Relaxed structures: P42/mnm CrO2(110) on C2/m Ta2Te3(20-1)

4 cells of CrO2(110) on 2 of Ta2Te3(20-1), with [1-1-1] along [010]; the film is strained by +2.5% and −2.9% in the plane and +0.2% along its normal. The learned potential PET-MAD placed the film on the substrate, for up to three pairs of terminations. DFT then relaxed up to 6 Å on each side of the interface, with the rest of the substrate held and the rest of the film rigid, and the same atoms of each slab alone.

The interface (32 Cr, 64 O, 16 Ta and 24 Te atoms), relaxed in r2SCAN+rVV10:
136
Lattice="-7.0381 0 0 -1.7595 -10.2702 0 0 0 40.32" pbc="T T F"
Te -5.278 -3.469 7.236
Te -1.759 -3.469 7.236
Te -7.042 -0.183 7.995
Te -3.523 -0.183 7.995
Te -7.038 -7.047 8.075
Te -3.519 -7.047 8.075
Ta -7.04 -4.421 9.183
Ta -3.521 -4.421 9.183
Ta -5.28 -1.868 9.532
Ta -1.762 -1.868 9.532
Ta -7.046 -9.2 9.903
Ta -3.527 -9.2 9.903
Ta -5.28 -6.638 10.216
Ta -1.762 -6.638 10.216
Te -5.277 -4.027 11.321
Te -1.758 -4.027 11.321
Te -7.043 -0.615 11.437
Te -3.524 -0.615 11.437
Te -7.038 -7.568 12.161
Te -3.519 -7.568 12.161
Te -7.038 -3.085 14.583
Te -3.519 -3.085 14.583
Te -3.533 -10.053 15.294
Te -7.038 -10.039 15.296
Te -5.284 -6.59 15.311
Te -1.743 -6.576 15.319
Ta -5.288 -3.943 16.575
Ta -1.769 -3.937 16.596
Ta -7.031 -1.482 16.83
Ta -3.531 -1.478 16.843
Ta -1.781 -8.727 17.131
Ta -5.286 -8.705 17.178
Ta -3.507 -6.198 17.399
Ta -7.016 -6.221 17.451
Te -7.038 -3.586 18.714
Te -3.536 -3.586 18.718
Te -1.76 -0.159 18.699
Te -5.289 -0.147 18.706
Te -5.311 -7.101 19.427
Te -1.799 -7.12 19.363
O -6.651 -7.806 21.338
O -2.14 -2.674 21.347
O -0.889 -5.171 21.39
O -3.51 -0.069 21.356
O -4.158 -8.243 22.425
O -3.304 -4.739 22.391
Cr -1.539 -3.913 22.374
O -6.794 -3.105 22.401
O -7.695 -9.871 22.455
Cr -5.915 -9.079 22.484
O -1.96 -7.282 22.537
O -5.494 -5.693 22.482
O -4.608 -2.156 22.473
Cr -2.859 -1.334 22.53
O -1.091 -0.558 22.475
Cr -7.23 -6.491 22.584
Cr -2.405 -9.059 22.749
Cr -5.05 -3.919 22.738
Cr -3.723 -6.489 22.757
Cr -6.371 -1.355 22.75
O -6.574 -7.788 23.797
O -0.886 -5.165 23.799
O -2.174 -2.681 23.78
O -3.506 -0.075 23.795
O -2.424 -9.071 24.502
O -3.738 -6.492 24.497
O -5.056 -3.929 24.49
O -6.378 -1.367 24.493
O -7.056 -9.602 25.708
O -4.815 -8.53 25.714
Cr -6.595 -7.782 25.696
O -1.335 -7.031 25.699
O -6.14 -5.959 25.705
Cr -7.918 -5.208 25.679
O -2.658 -4.467 25.719
O -7.454 -3.391 25.718
Cr -2.193 -2.653 25.667
O -3.972 -1.901 25.703
O -1.737 -0.834 25.703
Cr -3.514 -0.081 25.697
Cr -3.074 -7.78 25.776
Cr -4.401 -5.211 25.776
Cr -5.715 -2.647 25.775
Cr -7.038 -0.079 25.775
O -2.418 -9.065 26.962
O -3.738 -6.497 26.962
O -5.057 -3.93 26.962
O -6.377 -1.362 26.962
O -6.597 -7.781 27.619
O -7.916 -5.213 27.619
O -2.198 -2.646 27.619
O -3.518 -0.078 27.619
O -7.667 -9.842 28.852
Cr -5.937 -9.065 28.852
Cr -2.418 -9.065 28.852
O -4.206 -8.288 28.852
O -1.949 -7.274 28.852
Cr -7.256 -6.497 28.852
Cr -3.738 -6.497 28.852
O -5.526 -5.72 28.852
O -3.269 -4.707 28.852
Cr -5.057 -3.93 28.852
Cr -1.538 -3.93 28.852
O -6.846 -3.153 28.852
O -4.588 -2.139 28.852
Cr -6.377 -1.362 28.852
Cr -2.858 -1.362 28.852
O -1.127 -0.585 28.852
O -6.597 -7.781 30.085
O -7.916 -5.213 30.085
O -2.198 -2.646 30.085
O -3.518 -0.078 30.085
O -2.418 -9.065 30.742
O -3.738 -6.497 30.742
O -5.057 -3.93 30.742
O -6.377 -1.362 30.742
O -7.066 -9.571 31.975
O -4.808 -8.558 31.975
Cr -6.597 -7.781 31.975
Cr -3.078 -7.781 31.975
O -1.347 -7.004 31.975
O -6.128 -5.99 31.975
Cr -7.916 -5.213 31.975
Cr -4.397 -5.213 31.975
O -2.667 -4.436 31.975
O -7.448 -3.423 31.975
Cr -5.717 -2.646 31.975
Cr -2.198 -2.646 31.975
O -3.986 -1.869 31.975
O -1.729 -0.855 31.975
Cr -7.037 -0.078 31.975
Cr -3.518 -0.078 31.975
O -2.418 -9.065 33.207
O -3.738 -6.497 33.207
O -5.057 -3.93 33.207
O -6.377 -1.362 33.207

The strained slab of P42/mnm CrO2(110) alone (32 Cr and 64 O atoms), relaxed in r2SCAN+rVV10:
96
Lattice="-7.0381 0 0 -1.7595 -10.2702 0 0 0 25.6" pbc="T T F"
O -6.759 -7.726 6.917
O -1.041 -5.158 6.916
O -2.36 -2.59 6.917
O -3.68 -0.023 6.917
O -7.839 -9.816 7.984
Cr -6.059 -9.025 7.968
O -4.31 -8.206 7.983
O -2.12 -7.248 7.984
Cr -7.379 -6.458 7.969
O -5.629 -5.639 7.984
O -3.44 -4.681 7.984
Cr -1.66 -3.89 7.968
O -6.949 -3.071 7.983
O -4.76 -2.113 7.984
Cr -2.98 -1.323 7.969
O -1.231 -0.504 7.983
Cr -2.553 -9.009 8.264
Cr -3.872 -6.442 8.264
Cr -5.192 -3.874 8.264
Cr -6.511 -1.306 8.264
O -6.726 -7.745 9.311
O -1.008 -5.177 9.311
O -2.328 -2.61 9.311
O -3.647 -0.042 9.311
O -2.554 -9.02 10.011
O -3.874 -6.452 10.011
O -5.193 -3.885 10.011
O -6.513 -1.317 10.011
O -7.189 -9.559 11.223
O -4.955 -8.489 11.22
Cr -6.734 -7.737 11.187
O -1.471 -6.992 11.223
O -6.274 -5.921 11.219
Cr -1.015 -5.17 11.187
O -2.79 -4.424 11.223
O -7.594 -3.354 11.22
Cr -2.335 -2.602 11.187
O -4.11 -1.857 11.223
O -1.876 -0.786 11.219
Cr -3.655 -0.034 11.187
Cr -3.213 -7.737 11.288
Cr -4.533 -5.17 11.288
Cr -5.853 -2.602 11.288
Cr -0.134 -0.035 11.288
O -2.554 -9.022 12.471
O -3.873 -6.454 12.471
O -5.193 -3.887 12.471
O -6.513 -1.319 12.471
O -6.733 -7.738 13.129
O -1.014 -5.17 13.129
O -2.334 -2.603 13.129
O -3.653 -0.035 13.129
O -7.803 -9.799 14.361
Cr -6.073 -9.022 14.361
Cr -2.554 -9.022 14.361
O -4.342 -8.245 14.361
O -2.085 -7.231 14.361
Cr -7.392 -6.454 14.361
Cr -3.873 -6.454 14.361
O -5.662 -5.677 14.361
O -3.405 -4.664 14.361
Cr -5.193 -3.887 14.361
Cr -1.674 -3.887 14.361
O -6.981 -3.11 14.361
O -4.724 -2.096 14.361
Cr -6.513 -1.319 14.361
Cr -2.994 -1.319 14.361
O -1.263 -0.542 14.361
O -6.733 -7.738 15.594
O -1.014 -5.17 15.594
O -2.334 -2.603 15.594
O -3.653 -0.035 15.594
O -2.554 -9.022 16.251
O -3.873 -6.454 16.251
O -5.193 -3.887 16.251
O -6.513 -1.319 16.251
O -7.202 -9.528 17.484
O -4.944 -8.515 17.484
Cr -6.733 -7.738 17.484
Cr -3.213 -7.738 17.484
O -1.483 -6.961 17.484
O -6.264 -5.947 17.484
Cr -4.533 -5.17 17.484
Cr -1.014 -5.17 17.484
O -2.803 -4.393 17.484
O -7.583 -3.38 17.484
Cr -5.853 -2.603 17.484
Cr -2.334 -2.603 17.484
O -4.122 -1.826 17.484
O -1.865 -0.812 17.484
Cr -3.653 -0.035 17.484
Cr -0.134 -0.035 17.484
O -2.554 -9.022 18.717
O -3.873 -6.454 18.717
O -5.193 -3.887 18.717
O -6.513 -1.319 18.717
